Relaxed structures from a DFT study of a 5-layer stack of WSe2 in AbA BcB AbA BaB AbA stacking; sites lettered from the bottom, anions in capitals

They can include metastable forms, forms that only their symmetry keeps from distorting, and reference structures, such as a clean host or a free molecule. Many lattices were held, and may come from another functional.

A free-standing sheet (10 Se and 5 W atoms), relaxed in r2SCAN+rVV10:
15
Lattice="2.8606 -1.6516 0 2.8606 1.6516 0 0 0 44" pbc="T T F"
Se 0 0 7.117
W 1.907 0 8.784
Se 0 0 10.452
Se 1.907 0 13.732
W 3.814 0 15.399
Se 1.907 0 17.066
Se 0 0 20.339
W 1.907 0 22.007
Se 0 0 23.675
Se 1.907 0 26.935
W 0 0 28.603
Se 1.907 0 30.271
Se 0 0 33.538
W 1.907 0 35.207
Se 0 0 36.874

A free-standing sheet (10 Se and 5 W atoms), relaxed in rev-vdW-DF2:
15
Lattice="2.857 -1.6495 0 2.857 1.6495 0 0 0 44" pbc="T T F"
Se 0 0 7.195
W 1.905 0 8.88
Se 0 0 10.569
Se 1.905 0 13.754
W 3.809 0 15.442
Se 1.905 0 17.129
Se 0 0 20.315
W 1.905 0 22.004
Se 0 0 23.692
Se 1.905 0 26.871
W 0 0 28.56
Se 1.905 0 30.248
Se 0 0 33.426
W 1.905 0 35.115
Se 0 0 36.801

A free-standing sheet (10 Se and 5 W atoms), relaxed in optB86b-vdW:
15
Lattice="2.855 -1.6483 0 2.855 1.6483 0 0 0 44" pbc="T T F"
Se 0 0 7.168
W 1.903 0 8.854
Se 0 0 10.543
Se 1.903 0 13.741
W 3.807 0 15.429
Se 1.903 0 17.117
Se 0 0 20.316
W 1.903 0 22.005
Se 0 0 23.694
Se 1.903 0 26.883
W 0 0 28.572
Se 1.903 0 30.262
Se 0 0 33.45
W 1.903 0 35.139
Se 0 0 36.826

A free-standing sheet (10 Se and 5 W atoms), relaxed in LDA:
15
Lattice="2.8167 -1.6262 0 2.8167 1.6262 0 0 0 44" pbc="T T F"
Se 0 0 7.477
W 1.878 0 9.146
Se 0 0 10.82
Se 1.878 0 13.901
W 3.756 0 15.573
Se 1.878 0 17.245
Se 0 0 20.335
W 1.878 0 22.008
Se 0 0 23.682
Se 1.878 0 26.756
W 0 0 28.429
Se 1.878 0 30.103
Se 0 0 33.169
W 1.878 0 34.843
Se 0 0 36.513
